Relaxed crystal structures

LaAcSb2 (R-3m), relaxed in r2SCAN:
{"group": "R-3m", "cell": {"a": 4.727, "c": 23.159}, "sites": [["La", "3a", 0, 0, 0], ["Ac", "3b", 0, 0, 0.5], ["Sb", "6c", 0, 0, 0.2532]]}

BaLaSbTe (P4/mmm), relaxed in r2SCAN:
{"group": "P4/mmm", "cell": {"a": 4.783, "c": 6.844}, "sites": [["Sb", "1a", 0, 0, 0], ["Te", "1d", 0.5, 0.5, 0.5], ["La", "1c", 0.5, 0.5, 0], ["Ba", "1b", 0, 0, 0.5]]}

BaLaBiTe (P4/mmm), relaxed in r2SCAN:
{"group": "P4/mmm", "cell": {"a": 4.819, "c": 6.895}, "sites": [["Bi", "1a", 0, 0, 0], ["Te", "1d", 0.5, 0.5, 0.5], ["La", "1c", 0.5, 0.5, 0], ["Ba", "1b", 0, 0, 0.5]]}

LaEuSbTe (P4/mmm), relaxed in r2SCANh:
{"group": "P4/mmm", "cell": {"a": 4.637, "c": 6.597}, "sites": [["Sb", "1a", 0, 0, 0], ["Te", "1d", 0.5, 0.5, 0.5], ["La", "1c", 0.5, 0.5, 0], ["Eu", "1b", 0, 0, 0.5]]}

SrLaBiTe (P4/mmm), relaxed in r2SCANh:
{"group": "P4/mmm", "cell": {"a": 4.707, "c": 6.7}, "sites": [["Bi", "1a", 0, 0, 0], ["Te", "1d", 0.5, 0.5, 0.5], ["La", "1c", 0.5, 0.5, 0], ["Sr", "1b", 0, 0, 0.5]]}

LaAuPb (F-43m), relaxed in r2SCANh:
{"group": "F-43m", "cell": {"a": 7.034}, "sites": [["La", "4b", 0.5, 0.5, 0.5], ["Au", "4c", 0.25, 0.25, 0.25], ["Pb", "4a", 0, 0, 0]]}

TlLaSe2 (R-3m), relaxed in r2SCANh:
{"group": "R-3m", "cell": {"a": 4.412, "c": 23.036}, "sites": [["Tl", "3a", 0, 0, 0], ["La", "3b", 0, 0, 0.5], ["Se", "6c", 0, 0, 0.2375]]}

KTl2La3Se6 (P-3m1), relaxed in r2SCAN:
{"group": "P-3m1", "cell": {"a": 4.426, "c": 22.93}, "sites": [["K", "1a", 0, 0, 0], ["Tl", "2d", "1/3", "2/3", 0.6669], ["La", "1b", 0, 0, 0.5], ["La", "2d", "1/3", "2/3", 0.1663], ["Se", "2c", 0, 0, 0.2371], ["Se", "2d", "1/3", "2/3", 0.9049], ["Se", "2d", "1/3", "2/3", 0.4291]]}
